Relaxed structures from a DFT study of interstitial Cu at the perfect screw dislocation in Ge (Fd-3m)

They can include metastable forms and reference structures, such as a clean host or a free molecule. Learned potentials proposed many of the starting structures, and made any amorphous part.

The defect in the dipole's cell (CuGe576, charge -1), relaxed in r2SCAN:
577
Lattice="21.2816 -19.7002 2.0054 20.7081 19.7002 -2.014 0 0 16.0607" pbc="T T T"
Ge 30.174 10.257 -1.017
Ge 27.839 9.488 -0.793
Ge 13.876 9.358 -0.692
Ge 25.505 6.247 -0.622
Ge 13.87 6.898 -0.645
Ge 16.192 10.207 -0.566
Ge 23.174 10.295 -0.586
Ge 25.488 13.594 -0.614
Ge 18.555 6.14 -0.494
Ge 20.868 6.988 -0.498
Ge 20.858 9.448 -0.527
Ge 16.188 12.668 -0.52
Ge 23.167 12.755 -0.52
Ge 18.502 13.512 -0.46
Ge 18.584 3.683 -0.365
Ge 18.485 15.972 -0.324
Ge 20.787 16.829 -0.311
Ge 20.711 19.283 -0.053
Ge 40.799 0.41 0.01
Ge 5.835 0.474 0.084
Ge 30.001 0.564 0.205
Ge 14.112 -2.941 0.355
Ge 5.712 2.922 0.374
Ge 36.062 3.629 0.393
Ge 27.905 -2.627 0.47
Ge 33.745 2.766 0.51
Ge 8.047 3.667 0.633
Ge 11.827 -6.294 0.737
Ge 11.834 -3.875 0.655
Ge 8.049 6.145 0.744
Ge 31.353 6.979 0.86
Ge 31.361 9.438 0.938
Ge 30.447 -9.387 1.028
Ge 30.439 -6.889 1.019
Ge 10.373 9.389 1.046
Ge 9.473 -6.983 1.075
Ge 10.37 6.928 1.104
Ge 28.984 3.873 1.243
Ge 29 6.289 1.184
Ge 32.778 -6.162 1.304
Ge 12.703 10.186 1.272
Ge 26.677 10.296 1.27
Ge 26.674 12.763 1.34
Ge 32.687 -3.688 1.432
Ge 7.062 -2.773 1.435
Ge 12.754 2.789 1.406
Ge 15.053 6.102 1.407
Ge 24.349 7.035 1.418
Ge 24.346 9.489 1.404
Ge 26.659 3.049 1.472
Ge 15.072 3.64 1.545
Ge 22.038 6.179 1.515
Ge 17.372 6.943 1.49
Ge 17.364 9.403 1.455
Ge 19.68 10.248 1.484
Ge 19.67 12.706 1.538
Ge 15.021 13.487 1.48
Ge 21.982 13.552 1.516
Ge 4.749 -3.638 1.56
Ge 22.059 3.719 1.635
Ge 35.044 -2.93 1.653
Ge 10.75 -0.569 1.666
Ge 26.534 0.633 1.673
Ge 19.754 2.864 1.676
Ge 21.949 16.009 1.666
Ge 34.953 -0.478 1.906
Ge 24.343 -0.364 1.909
Ge 19.831 0.41 1.945
Ge 17.533 -0.45 2.014
Ge 2.285 0.442 1.988
Ge 12.97 0.363 1.955
Ge 37.281 0.377 1.999
Ge 6.971 -0.339 2.114
Ge 24.498 -2.825 2.236
Ge 20.033 -16.834 2.274
Ge 22.34 -15.979 2.297
Ge 22.205 -3.678 2.254
Ge 17.582 -2.907 2.25
Ge 22.319 -13.519 2.433
Ge 19.96 -6.992 2.431
Ge 22.273 -6.137 2.444
Ge 15.28 -3.754 2.366
Ge 37.245 2.828 2.352
Ge 4.539 3.738 2.389
Ge 17.654 -12.76 2.471
Ge 24.634 -12.677 2.516
Ge 17.649 -10.298 2.522
Ge 19.966 -9.453 2.48
Ge 15.301 -6.21 2.512
Ge 15.333 -13.602 2.56
Ge 24.638 -10.214 2.554
Ge 10.623 -2.894 2.603
Ge 32.544 3.647 2.642
Ge 12.987 -9.492 2.726
Ge 26.957 -9.369 2.709
Ge 12.989 -7.043 2.732
Ge 26.975 -6.905 2.665
Cu 28.257 -2.453 2.732
Ge 30.072 0.579 2.849
Ge 9.199 3.003 2.768
Ge 32.547 6.115 2.788
Ge 9.101 0.593 3.047
Ge 30.176 10.269 3.005
Ge 29.335 -6.232 3.111
Ge 8.299 -6.127 3.155
Ge 30.198 2.987 3.156
Ge 11.554 6.098 3.191
Ge 33.991 -7.059 3.297
Ge 8.313 -3.654 3.277
Ge 11.554 3.63 3.317
Ge 27.845 7.027 3.258
Ge 13.871 9.387 3.329
Ge 27.845 9.486 3.256
Ge 25.512 6.238 3.424
Ge 13.877 6.922 3.377
Ge 16.193 10.215 3.45
Ge 23.169 10.287 3.434
Ge 25.482 13.582 3.39
Ge 27.834 -0.214 3.542
Ge 25.52 3.792 3.517
Ge 18.544 6.134 3.52
Ge 20.86 6.983 3.516
Ge 20.852 9.442 3.487
Ge 16.188 12.674 3.496
Ge 23.162 12.746 3.495
Ge 36.302 -3.752 3.615
Ge 31.768 -2.947 3.626
Ge 3.543 -2.834 3.63
Ge 16.26 2.818 3.61
Ge 18.572 3.674 3.649
Ge 18.5 13.521 3.558
Ge 38.604 -2.904 3.701
Ge 23.227 2.91 3.663
Ge 18.475 15.982 3.699
Ge 20.777 16.833 3.711
Ge 38.529 -0.446 3.945
Ge 23.278 0.454 3.928
Ge 29.578 -3.948 3.988
Ge 3.373 -0.39 3.984
Ge 20.995 -0.41 3.981
Ge 16.303 0.371 3.97
Ge 33.925 0.363 4.042
Ge 40.83 0.409 3.993
Ge 20.689 19.287 3.991
Ge 13.986 -0.492 4.089
Ge 5.632 0.458 4.066
Ge 21.046 -2.867 4.236
Ge 23.516 -16.806 4.275
Ge 18.852 -16.024 4.316
Ge 18.748 -3.725 4.275
Ge 25.697 -3.619 4.301
Ge 21.146 -12.716 4.45
Ge 18.789 -6.183 4.429
Ge 14.108 -2.939 4.373
Ge 31.702 -0.572 4.352
Ge 5.708 2.92 4.393
Ge 36.059 3.646 4.425
Ge 18.83 -13.563 4.457
Ge 25.804 -13.508 4.525
Ge 21.142 -10.254 4.491
Ge 16.48 -9.484 4.545
Ge 23.46 -9.406 4.541
Ge 16.476 -7.025 4.508
Ge 23.462 -6.94 4.486
Ge 14.165 -12.781 4.616
Ge 25.78 -6.083 4.601
Ge 11.776 -3.688 4.633
Ge 33.74 2.8 4.562
Ge 28.127 -12.704 4.709
Ge 14.166 -10.327 4.683
Ge 28.142 -10.251 4.734
Ge 11.781 -6.166 4.739
Ge 7.989 3.849 4.693
Ge 8.005 6.266 4.782
Ge 31.357 6.951 4.865
Ge 31.357 9.418 4.948
Ge 27.77 -2.413 5.027
Ge 30.511 -9.606 5.064
Ge 30.537 -7.196 5.066
Ge 9.466 -6.965 5.102
Ge 10.403 9.34 5.124
Ge 29.043 6.144 5.209
Ge 10.375 6.9 5.153
Ge 32.856 -6.33 5.317
Ge 29.044 3.662 5.287
Ge 12.717 10.176 5.333
Ge 26.657 10.319 5.285
Ge 7.07 -2.816 5.416
Ge 15.05 6.086 5.424
Ge 24.342 7.028 5.446
Ge 24.339 9.485 5.428
Ge 26.655 12.774 5.36
Ge 33.05 -3.904 5.457
Ge 12.759 2.754 5.455
Ge 26.697 2.941 5.504
Ge 22.029 6.181 5.532
Ge 17.368 6.938 5.507
Ge 17.363 9.401 5.47
Ge 19.68 10.248 5.499
Ge 15.037 13.475 5.516
Ge 21.988 13.559 5.531
Ge 4.752 -3.659 5.562
Ge 15.076 3.619 5.565
Ge 19.673 12.709 5.553
Ge 35.258 -2.936 5.686
Ge 9.065 0.545 5.688
Ge 26.827 0.489 5.729
Ge 19.747 2.865 5.689
Ge 22.053 3.723 5.651
Ge 21.958 16.019 5.68
Ge 35.186 -0.469 5.945
Ge 24.507 -0.395 5.929
Ge 19.81 0.409 5.934
Ge 17.528 -0.453 5.98
Ge 6.849 -0.389 5.979
Ge 37.441 0.387 6.017
Ge 12.847 0.32 6.117
Ge 2.282 0.44 6.056
Ge 20.04 -16.838 6.282
Ge 22.346 -15.991 6.306
Ge 22.2 -3.686 6.287
Ge 17.578 -2.908 6.262
Ge 24.503 -2.857 6.271
Ge 22.323 -13.532 6.445
Ge 19.956 -6.993 6.45
Ge 15.276 -3.759 6.387
Ge 37.276 2.83 6.359
Ge 4.536 3.739 6.402
Ge 17.654 -12.753 6.49
Ge 24.638 -12.694 6.528
Ge 17.649 -10.294 6.539
Ge 19.966 -9.452 6.498
Ge 15.299 -6.216 6.52
Ge 22.268 -6.144 6.46
Ge 15.336 -13.593 6.588
Ge 24.634 -10.237 6.561
Ge 29.567 -3.969 6.634
Ge 9.2 2.864 6.64
Ge 12.978 -9.495 6.71
Ge 26.963 -9.435 6.71
Ge 12.978 -7.035 6.696
Ge 26.973 -6.973 6.659
Ge 32.507 3.634 6.692
Ge 10.619 -3.024 6.767
Ge 32.523 6.109 6.814
Ge 29.353 -6.361 7.003
Ge 31.725 -0.663 6.988
Ge 30.172 10.251 7.013
Ge 10.72 -0.617 7.055
Ge 8.276 -6.125 7.181
Ge 11.54 6.071 7.227
Ge 27.835 7.026 7.218
Ge 27.837 9.478 7.237
Ge 8.27 -3.656 7.327
Ge 31.767 -3.085 7.339
Ge 30.195 2.86 7.323
Ge 11.515 3.607 7.32
Ge 34.008 -7.069 7.371
Ge 25.521 6.194 7.429
Ge 13.873 6.886 7.396
Ge 13.886 9.342 7.353
Ge 25.484 13.597 7.418
Ge 25.537 3.733 7.532
Ge 18.549 6.144 7.538
Ge 20.863 6.992 7.535
Ge 20.853 9.452 7.506
Ge 16.198 10.201 7.474
Ge 23.169 10.302 7.451
Ge 16.198 12.661 7.523
Ge 23.162 12.761 7.515
Ge 3.563 -2.836 7.637
Ge 16.274 2.827 7.636
Ge 18.508 13.513 7.579
Ge 36.356 -3.768 7.688
Ge 23.225 2.894 7.665
Ge 18.578 3.686 7.666
Ge 18.502 15.971 7.735
Ge 20.797 16.833 7.735
Ge 38.633 -2.905 7.762
Ge 27.866 -0.425 7.837
Ge 33.848 0.309 7.902
Ge 23.278 0.434 7.887
Ge 3.514 -0.388 8.008
Ge 20.974 -0.416 7.968
Ge 38.531 -0.449 8.015
Ge 16.437 0.381 7.977
Ge 40.811 0.414 8.038
Ge 20.714 19.288 7.981
Ge 14.18 -0.473 8.069
Ge 5.832 0.474 8.116
Ge 23.509 -16.803 8.302
Ge 18.871 -16.013 8.327
Ge 18.741 -3.723 8.295
Ge 25.784 -3.661 8.311
Ge 21.042 -2.87 8.26
Ge 30.053 0.538 8.283
Ge 18.778 -6.183 8.444
Ge 14.102 -2.938 8.387
Ge 28.163 -2.882 8.365
Ge 5.71 2.922 8.407
Ge 36.066 3.625 8.426
Ge 18.84 -13.557 8.469
Ge 25.807 -13.504 8.55
Ge 21.154 -12.714 8.46
Ge 21.146 -10.257 8.503
Ge 23.464 -9.415 8.549
Ge 16.464 -7.029 8.526
Ge 23.458 -6.956 8.491
Ge 33.751 2.753 8.545
Ge 14.146 -12.774 8.636
Ge 16.472 -9.488 8.562
Ge 25.78 -6.118 8.594
Ge 14.145 -10.306 8.697
Ge 11.827 -3.877 8.686
Ge 8.044 3.665 8.668
Ge 28.122 -12.677 8.779
Ge 28.132 -10.227 8.782
Ge 11.824 -6.296 8.768
Ge 8.047 6.143 8.783
Ge 31.348 6.966 8.89
Ge 31.356 9.428 8.969
Ge 30.49 -9.53 9.075
Ge 30.509 -7.088 9.069
Ge 9.471 -6.988 9.105
Ge 10.377 9.376 9.129
Ge 28.994 6.268 9.211
Ge 10.368 6.918 9.172
Ge 32.808 -6.21 9.331
Ge 28.986 3.844 9.269
Ge 12.708 10.174 9.317
Ge 26.675 10.294 9.296
Ge 12.752 2.79 9.45
Ge 15.054 6.1 9.448
Ge 24.351 7.027 9.441
Ge 24.346 9.484 9.431
Ge 26.673 12.761 9.368
Ge 32.846 -3.729 9.469
Ge 7.057 -2.772 9.466
Ge 26.711 2.884 9.526
Ge 22.038 6.174 9.542
Ge 17.371 6.944 9.526
Ge 17.365 9.402 9.495
Ge 19.679 10.25 9.52
Ge 15.021 13.479 9.522
Ge 4.743 -3.636 9.593
Ge 15.07 3.64 9.581
Ge 19.669 12.709 9.578
Ge 21.979 13.56 9.552
Ge 35.154 -2.947 9.682
Ge 10.747 -0.568 9.696
Ge 19.752 2.863 9.703
Ge 22.058 3.713 9.659
Ge 21.951 16.015 9.711
Ge 26.646 0.397 9.793
Ge 34.992 -0.494 9.933
Ge 24.371 -0.402 9.949
Ge 17.529 -0.451 10.041
Ge 2.288 0.447 10.021
Ge 12.965 0.363 9.991
Ge 19.828 0.409 9.969
Ge 37.304 0.378 10.029
Ge 6.968 -0.338 10.146
Ge 20.038 -16.831 10.304
Ge 22.344 -15.977 10.327
Ge 22.256 -3.695 10.28
Ge 17.57 -2.909 10.281
Ge 24.579 -2.849 10.276
Ge 15.27 -3.757 10.395
Ge 37.253 2.828 10.383
Ge 4.542 3.747 10.421
Ge 22.32 -13.519 10.463
Ge 17.654 -12.762 10.502
Ge 24.635 -12.68 10.544
Ge 19.967 -9.456 10.509
Ge 19.957 -6.996 10.459
Ge 15.297 -6.213 10.543
Ge 22.272 -6.152 10.468
Ge 15.333 -13.606 10.591
Ge 17.648 -10.301 10.552
Ge 24.636 -10.219 10.578
Ge 10.617 -2.894 10.633
Ge 26.954 -9.376 10.732
Ge 26.965 -6.918 10.664
Ge 29.328 -3.676 10.658
Ge 32.54 3.638 10.676
Ge 12.982 -9.498 10.756
Ge 12.986 -7.048 10.762
Ge 9.199 3.005 10.802
Ge 32.542 6.108 10.819
Ge 29.307 -6.139 10.938
Ge 30.081 0.581 10.924
Ge 30.173 10.267 11.033
Ge 9.099 0.595 11.078
Ge 8.297 -6.129 11.184
Ge 30.187 2.994 11.2
Ge 11.551 6.104 11.247
Ge 33.995 -7.072 11.337
Ge 8.311 -3.654 11.306
Ge 27.842 7.022 11.28
Ge 27.842 9.482 11.281
Ge 31.614 -2.932 11.445
Ge 11.552 3.634 11.365
Ge 25.516 6.21 11.432
Ge 13.876 6.925 11.418
Ge 13.868 9.39 11.374
Ge 25.484 13.583 11.419
Ge 25.528 3.754 11.514
Ge 18.546 6.133 11.55
Ge 20.861 6.982 11.542
Ge 20.856 9.441 11.516
Ge 16.191 10.215 11.49
Ge 23.169 10.294 11.456
Ge 16.181 12.675 11.539
Ge 23.164 12.75 11.522
Ge 16.259 2.816 11.64
Ge 18.493 13.523 11.597
Ge 36.297 -3.762 11.688
Ge 3.545 -2.83 11.669
Ge 23.226 2.898 11.681
Ge 18.569 3.673 11.676
Ge 38.597 -2.908 11.76
Ge 27.937 -0.356 11.789
Ge 18.462 15.983 11.751
Ge 20.769 16.835 11.755
Ge 23.27 0.443 11.942
Ge 3.374 -0.386 12.018
Ge 20.988 -0.415 11.999
Ge 38.531 -0.448 11.984
Ge 16.298 0.37 11.997
Ge 40.831 0.41 12.028
Ge 20.687 19.289 12.027
Ge 13.983 -0.496 12.118
Ge 33.951 0.362 12.055
Ge 5.633 0.465 12.099
Ge 21.051 -2.873 12.242
Ge 23.519 -16.8 12.308
Ge 18.858 -16.021 12.347
Ge 18.75 -3.73 12.291
Ge 31.733 -0.587 12.323
Ge 25.743 -3.628 12.382
Ge 14.101 -2.942 12.402
Ge 5.711 2.928 12.425
Ge 18.832 -13.561 12.488
Ge 21.149 -12.714 12.481
Ge 21.143 -10.253 12.521
Ge 16.476 -7.028 12.538
Ge 23.457 -6.944 12.509
Ge 18.79 -6.186 12.458
Ge 28.071 -2.783 12.509
Ge 36.06 3.646 12.453
Ge 25.807 -13.495 12.557
Ge 14.162 -12.787 12.646
Ge 16.479 -9.487 12.575
Ge 23.463 -9.408 12.568
Ge 25.776 -6.095 12.614
Ge 33.741 2.798 12.591
Ge 28.129 -12.681 12.741
Ge 14.164 -10.331 12.714
Ge 11.771 -3.689 12.662
Ge 7.991 3.863 12.723
Ge 28.131 -10.223 12.763
Ge 11.778 -6.167 12.769
Ge 8.002 6.283 12.81
Ge 31.355 6.957 12.894
Ge 30.46 -6.976 13.034
Ge 31.356 9.422 12.977
Ge 30.458 -9.443 13.061
Ge 9.464 -6.968 13.131
Ge 10.354 9.452 13.131
Ge 29.038 6.161 13.238
Ge 10.353 6.98 13.17
Ge 32.821 -6.299 13.322
Ge 29.033 3.687 13.323
Ge 26.66 10.319 13.311
Ge 32.81 -3.879 13.42
Ge 7.075 -2.813 13.446
Ge 24.339 7.035 13.445
Ge 24.34 9.489 13.44
Ge 12.693 10.213 13.356
Ge 26.658 12.774 13.388
Ge 12.766 2.746 13.485
Ge 26.681 2.979 13.528
Ge 15.054 6.085 13.456
Ge 17.372 6.936 13.538
Ge 17.367 9.399 13.502
Ge 19.684 10.246 13.528
Ge 15.005 13.491 13.543
Ge 4.759 -3.657 13.593
Ge 15.079 3.618 13.597
Ge 22.031 6.179 13.554
Ge 19.676 12.707 13.582
Ge 21.99 13.558 13.559
Ge 35.093 -2.941 13.682
Ge 9.068 0.549 13.718
Ge 19.745 2.864 13.712
Ge 22.05 3.721 13.669
Ge 21.965 16.018 13.709
Ge 26.776 0.552 13.757
Ge 17.523 -0.456 14.003
Ge 35.165 -0.474 13.979
Ge 6.852 -0.386 14.009
Ge 24.48 -0.369 13.951
Ge 19.801 0.408 13.952
Ge 37.427 0.378 14.05
Ge 2.282 0.444 14.09
Ge 12.851 0.316 14.15
Ge 20.043 -16.836 14.315
Ge 22.349 -15.986 14.338
Ge 22.2 -3.679 14.286
Ge 17.578 -2.911 14.28
Ge 24.49 -2.823 14.291
Ge 15.277 -3.762 14.411
Ge 37.27 2.825 14.389
Ge 4.538 3.749 14.434
Ge 22.327 -13.525 14.477
Ge 17.655 -12.752 14.52
Ge 19.97 -9.448 14.529
Ge 19.964 -6.989 14.48
Ge 15.3 -6.218 14.549
Ge 22.28 -6.137 14.491
Ge 15.337 -13.593 14.619
Ge 24.642 -12.68 14.561
Ge 17.652 -10.291 14.569
Ge 24.635 -10.22 14.596
Ge 12.978 -9.494 14.739
Ge 26.96 -9.401 14.744
Ge 12.979 -7.034 14.725
Ge 26.95 -6.933 14.68
Ge 29.199 -3.596 14.743
Ge 9.201 2.87 14.664
Ge 32.5 3.644 14.718
Ge 10.622 -3.022 14.798
Ge 32.523 6.118 14.842
Ge 29.255 -6.076 14.952
Ge 31.692 -0.61 14.967
Ge 10.721 -0.615 15.086
Ge 8.278 -6.124 15.21
Ge 11.536 6.089 15.224
Ge 27.835 7.04 15.25
Ge 31.562 -3.012 15.325
Ge 11.515 3.62 15.332
Ge 33.967 -7.029 15.394
Ge 8.274 -3.656 15.357
Ge 30.183 2.887 15.351
Ge 25.5 3.808 15.53
Ge 36.241 -3.751 15.698
Ge 3.569 -2.836 15.666
Ge 16.28 2.824 15.665
Ge 23.213 2.91 15.691
Ge 38.556 -2.905 15.785
Ge 27.748 -0.284 15.843
Ge 33.819 0.326 15.925
Ge 23.246 0.45 15.91
Ge 38.514 -0.45 16.05
Ge 3.517 -0.388 16.038
Ge 20.952 -0.41 15.989
Ge 16.443 0.378 16.006
Ge 14.187 -0.479 16.098
Ge 23.512 -16.798 16.334
Ge 18.738 -3.722 16.313
Ge 25.68 -3.605 16.329
Ge 21.035 -2.865 16.269
Ge 18.867 -16.015 16.357
Ge 18.84 -13.557 16.5
Ge 21.154 -12.71 16.491
Ge 21.149 -10.25 16.536
Ge 23.471 -6.937 16.534
Ge 18.782 -6.181 16.474
Ge 25.81 -13.492 16.582
Ge 16.473 -9.486 16.592
Ge 23.467 -9.401 16.586
Ge 16.467 -7.027 16.555
Ge 25.788 -6.07 16.634
Ge 14.146 -12.77 16.665
Ge 14.146 -10.302 16.727
Ge 28.125 -12.657 16.808
Ge 28.127 -10.2 16.81
